Relaxed surfaces of YGaO3 (P63cm)

Miller indices refer to the conventional cell with roughly a = 6.1 Å, c = 11.6 Å. A slab's termination, or an adsorbate's site, needn't be the most stable one. Unless it was free, the lattice is the bulk crystal's, which may come from another functional.

A (11-20) slab (24 Ga, 72 O and 24 Y atoms), relaxed in r2SCAN:
120
Lattice="10.4834 0 0 0 11.6221 0 0 0 26.7144" pbc="T T F"
O 0 1.523 7.639
O 3.592 1.393 7.809
O 6.891 1.393 7.809
O 3.392 4.936 7.762
O 7.092 4.936 7.762
O 0 5.059 7.885
Ga 3.491 3.17 8.148
Ga 6.992 3.17 8.148
Ga 0 3.28 8.135
Y 5.242 0.086 8.802
Y 1.716 0.596 8.808
Y 8.767 0.596 8.808
Y 5.242 5.717 8.847
Y 1.78 6.254 8.809
Y 8.704 6.254 8.809
O 1.743 3.015 9.031
O 8.74 3.015 9.031
O 5.242 3.379 9.046
O 1.748 8.658 9.005
O 8.735 8.658 9.005
O 5.242 9.401 9.05
O 0 10.913 9.573
O 3.698 7.065 9.689
O 6.785 7.065 9.689
Ga 0 8.958 9.753
Ga 3.487 9.018 9.766
Ga 6.996 9.018 9.766
O 3.284 10.96 9.8
O 7.199 10.96 9.8
O 0 6.981 9.928
O 5.242 1.259 10.694
O 1.906 5.087 10.768
O 8.577 5.087 10.768
O 1.597 1.297 10.931
O 8.886 1.297 10.931
Ga 1.756 3.202 10.973
Ga 5.242 3.169 10.991
Ga 8.727 3.202 10.973
O 5.242 5.062 11.028
Y 3.478 0.406 11.828
Y 7.005 0.406 11.828
Y 0 5.85 11.829
Y 3.506 6.328 11.826
Y 6.977 6.328 11.826
O 3.49 8.82 11.804
O 6.993 8.82 11.804
O 0 9.221 11.792
Y 0 11.588 11.816
O 3.496 2.96 11.891
O 6.987 2.96 11.891
O 0 3.467 11.883
O 5.242 10.868 12.687
O 1.62 7.109 12.781
O 8.863 7.109 12.781
Ga 1.746 8.986 12.791
Ga 5.242 9.007 12.783
Ga 8.737 8.986 12.791
O 1.862 10.855 12.941
O 8.621 10.855 12.941
O 5.242 7.14 13.03
O 0 1.329 13.685
O 3.38 5.044 13.773
O 7.104 5.044 13.773
O 3.622 1.298 13.933
O 6.862 1.298 13.933
Ga 0 3.196 13.931
Ga 3.496 3.175 13.923
Ga 6.988 3.175 13.923
O 0 5.057 14.027
O 1.745 8.771 14.823
O 8.738 8.771 14.823
O 5.242 9.278 14.831
Y 5.242 0.039 14.885
Y 1.736 0.517 14.889
Y 8.748 0.517 14.889
O 1.752 3.009 14.91
O 8.732 3.009 14.91
O 5.242 3.41 14.923
Y 5.242 5.777 14.898
Y 1.763 6.217 14.886
Y 8.72 6.217 14.886
Ga 0 8.98 15.723
Ga 3.485 9.013 15.742
Ga 6.998 9.013 15.742
O 0 10.873 15.687
O 3.644 7.108 15.783
O 6.839 7.108 15.783
O 3.336 10.898 15.946
O 7.148 10.898 15.946
O 0 7.07 16.021
O 5.242 1.17 16.787
Ga 1.754 3.207 16.948
Ga 8.729 3.207 16.948
O 1.957 5.149 16.915
O 8.526 5.149 16.915
O 1.543 1.254 17.025
O 8.94 1.254 17.025
Ga 5.242 3.147 16.961
O 5.242 5.102 17.142
O 3.494 2.847 17.709
O 6.99 2.847 17.709
O 0 3.59 17.664
O 3.498 8.826 17.684
O 6.985 8.826 17.684
O 0 9.19 17.668
Y 3.462 0.443 17.906
Y 7.021 0.443 17.906
Y 0 5.897 17.912
Y 3.525 6.407 17.906
Y 6.958 6.407 17.906
Y 0 11.528 17.868
Ga 1.751 8.981 18.567
Ga 8.733 8.981 18.567
Ga 5.242 9.091 18.58
O 5.242 10.87 18.829
O 1.649 7.204 18.905
O 8.834 7.204 18.905
O 1.85 10.747 18.953
O 8.633 10.747 18.953
O 5.242 7.334 19.076

A (21-30) slab (36 Ga, 108 O and 36 Y atoms), relaxed in r2SCAN with the first 76 atoms held:
180
Lattice="11.6221 0 0 0 16.0136 0 0 0 28.0546" pbc="T T F"
Ga 9.002 4.19 11.667
Ga 3.19 9.527 11.662
O 1.309 9.682 11.715
Y 0.477 14.87 11.663
O 2.985 14.87 11.663
Y 6.288 14.87 11.663
O 8.796 14.87 11.663
O 10.873 4.076 11.765
O 10.873 0.733 12.171
O 1.309 6.07 12.168
Ga 9.002 0.761 12.318
Ga 3.19 6.101 12.329
Y 0.003 11.438 12.324
O 3.439 11.438 12.324
Y 5.814 11.438 12.324
O 9.25 11.438 12.324
O 7.12 0.793 12.48
O 5.062 6.13 12.477
O 5.062 2.787 12.882
O 7.12 13.194 12.932
Ga 3.19 2.673 12.98
Y 0.477 8.007 12.984
O 2.985 8.007 12.984
Y 6.288 8.007 12.984
O 8.796 8.007 12.984
Ga 9.002 13.35 12.986
O 10.873 13.492 13.035
O 1.309 2.549 13.088
O 7.12 10.033 13.54
Y 0.477 4.575 13.645
O 2.985 4.575 13.645
Y 6.288 4.575 13.645
O 8.796 4.575 13.645
Ga 9.002 9.909 13.648
O 5.062 15.104 13.594
Ga 3.19 15.246 13.643
O 10.873 9.795 13.747
O 1.309 15.401 13.697
O 1.309 11.79 14.149
O 10.873 6.452 14.152
Y 0.003 1.144 14.305
O 3.439 1.144 14.305
Y 5.814 1.144 14.305
O 9.25 1.144 14.305
Ga 9.002 6.481 14.299
Ga 3.19 11.821 14.31
O 7.12 6.512 14.461
O 5.062 11.849 14.458
O 7.12 2.9 14.913
O 5.062 8.506 14.863
Ga 9.002 3.056 14.967
O 10.873 3.197 15.016
Ga 3.19 8.392 14.962
Y 0.477 13.726 14.965
O 2.985 13.726 14.965
Y 6.288 13.726 14.965
O 8.796 13.726 14.965
O 1.309 8.268 15.069
O 7.12 15.753 15.522
O 5.062 4.809 15.575
Ga 3.19 4.951 15.624
Y 0.477 10.294 15.626
O 2.985 10.294 15.626
Y 6.288 10.294 15.626
O 8.796 10.294 15.626
Ga 9.002 15.628 15.629
O 1.309 5.107 15.678
O 10.873 15.515 15.728
O 1.309 1.495 16.13
O 10.873 12.171 16.133
Ga 3.19 1.526 16.292
Y 0.003 6.863 16.286
O 3.439 6.863 16.286
Y 5.814 6.863 16.286
O 9.25 6.863 16.286
Ga 9.002 12.2 16.281
O 4.985 14.011 7.629
O 1.376 14.254 7.69
Ga 3.197 14.233 8.029
O 1.505 10.648 8.165
O 5.055 10.68 8.407
Y 11.578 15.894 8.453
Y 5.766 16.011 8.464
Ga 3.273 10.743 8.615
O 9.317 15.785 8.575
O 3.478 16.004 8.577
O 7.197 1.675 8.865
O 4.95 7.333 8.924
O 10.772 1.929 9
O 1.374 7.155 9.018
Y 0.623 12.537 9.02
Y 6.221 12.59 9.002
Ga 8.991 1.52 9.212
O 3.028 12.625 9.183
O 8.643 12.568 9.242
Ga 3.168 7.295 9.275
O 7.006 14.631 9.543
O 4.914 3.695 9.666
O 1.379 3.991 9.706
Y 6.27 9.112 9.678
Y 0.562 9.175 9.661
Ga 8.989 14.339 9.733
O 2.999 9.186 9.799
O 10.97 14.238 9.765
O 8.677 9.18 9.902
Ga 3.147 3.835 9.991
O 1.245 0.337 10.149
O 10.921 11.02 10.107
Y 0.043 5.74 10.331
Y 5.749 5.718 10.344
Ga 8.956 11.021 10.339
Ga 3.182 0.398 10.391
O 5.098 0.448 10.526
O 3.413 5.768 10.473
O 6.969 11.063 10.46
O 9.357 5.782 10.568
Y 0.399 2.324 10.897
Y 6.31 2.324 10.905
O 7.049 7.409 10.92
O 5.078 13.085 10.901
O 8.79 2.247 11.042
Ga 9.012 7.622 10.994
O 10.967 7.829 10.969
O 2.938 2.216 11.074
O 1.317 12.827 11.117
Ga 3.206 12.987 11.099
O 7.106 4.323 11.5
O 5.07 9.369 11.592
O 5.084 1.527 16.496
O 7.103 12.23 16.465
O 3.038 3.464 16.896
O 8.831 3.499 16.868
O 7.124 8.614 16.891
Ga 9.014 8.754 16.853
O 5.17 14.282 16.914
Y 0.494 3.388 17.035
Y 6.212 3.395 17.04
O 10.89 8.938 16.996
Ga 3.218 14.12 16.953
O 1.25 13.938 17.098
O 2.893 15.957 17.412
O 7.075 5.431 17.476
O 8.783 15.965 17.483
Y 6.382 0.011 17.624
Ga 9.016 5.315 17.57
Ga 3.213 10.705 17.601
Y 0.495 15.981 17.617
O 10.931 5.221 17.75
O 5.168 10.488 17.651
O 1.242 10.894 17.692
Ga 9.051 1.881 17.957
O 3.572 12.542 18.016
O 10.832 1.812 18.103
O 1.179 7.278 18.11
O 9.22 12.55 18.144
Ga 3.191 7.386 18.236
Y 5.882 12.584 18.291
Y 11.567 12.59 18.259
O 7.299 1.935 18.422
O 5.163 7.304 18.476
Ga 3.223 4.194 18.737
O 2.88 9.169 18.711
Ga 8.988 14.446 18.678
O 8.842 9.1 18.769
O 5.032 4.07 18.945
Y 0.426 9.207 18.926
Y 6.427 9.144 18.951
O 7.197 14.381 18.987
O 10.773 14.614 18.971
O 1.459 3.751 19.078
Ga 8.998 10.978 19.325
O 8.746 5.726 19.387
O 2.898 5.934 19.395
Y 0.566 5.768 19.487
Y 6.389 5.786 19.502
O 7.216 11.159 19.599
O 10.772 10.962 19.693
Ga 9.072 7.492 19.933
O 10.885 7.547 20.183
O 7.285 7.653 20.44

A (10-10) slab (12 Ga, 36 O and 12 Y atoms), relaxed in r2SCAN:
60
Lattice="6.0526 0 0 0 11.6221 0 0 0 24.3061" pbc="T T F"
O 1.794 4.951 7.669
O 4.259 10.762 7.669
O 2.064 1.373 7.785
O 3.989 7.184 7.785
Y 5.984 0.564 7.879
Y 0.068 6.375 7.879
O 5.952 2.875 7.985
O 0.101 8.686 7.985
Ga 1.76 3.164 8.074
Ga 4.292 8.975 8.074
Y 3.002 0.038 9.396
Y 3.05 5.849 9.396
O 5.204 5.126 9.464
O 0.849 10.937 9.464
O 4.837 1.258 9.586
Ga 4.994 3.198 9.566
O 3.028 3.448 9.606
O 1.215 7.069 9.586
Ga 1.058 9.009 9.566
O 3.024 9.259 9.606
O 2.072 1.321 11.121
O 3.98 7.132 11.121
Y 6.037 0.452 11.315
O 6.011 3.015 11.267
Ga 2.008 3.201 11.316
Y 0.015 6.263 11.315
O 0.042 8.826 11.267
Ga 4.045 9.012 11.316
O 1.95 5.067 11.398
O 4.102 10.878 11.398
O 4.977 5.067 12.908
O 1.076 10.878 12.908
Y 3.011 0.452 12.991
O 2.985 3.015 13.039
Ga 5.034 3.201 12.99
Y 3.042 6.263 12.991
O 3.068 8.826 13.039
Ga 1.019 9.012 12.99
O 5.098 1.321 13.186
O 0.954 7.132 13.186
O 1.811 1.258 14.72
Ga 1.968 3.198 14.74
O 0.002 3.448 14.7
O 4.241 7.069 14.72
Ga 4.085 9.009 14.74
O 6.051 9.259 14.7
O 2.178 5.126 14.842
O 3.875 10.937 14.842
Y 6.028 0.038 14.91
Y 0.024 5.849 14.91
Ga 4.786 3.164 16.232
Ga 1.266 8.975 16.232
O 2.925 2.875 16.321
O 3.127 8.686 16.321
Y 2.958 0.564 16.427
Y 3.094 6.375 16.427
O 5.09 1.373 16.521
O 0.962 7.184 16.521
O 4.82 4.951 16.637
O 1.233 10.762 16.637
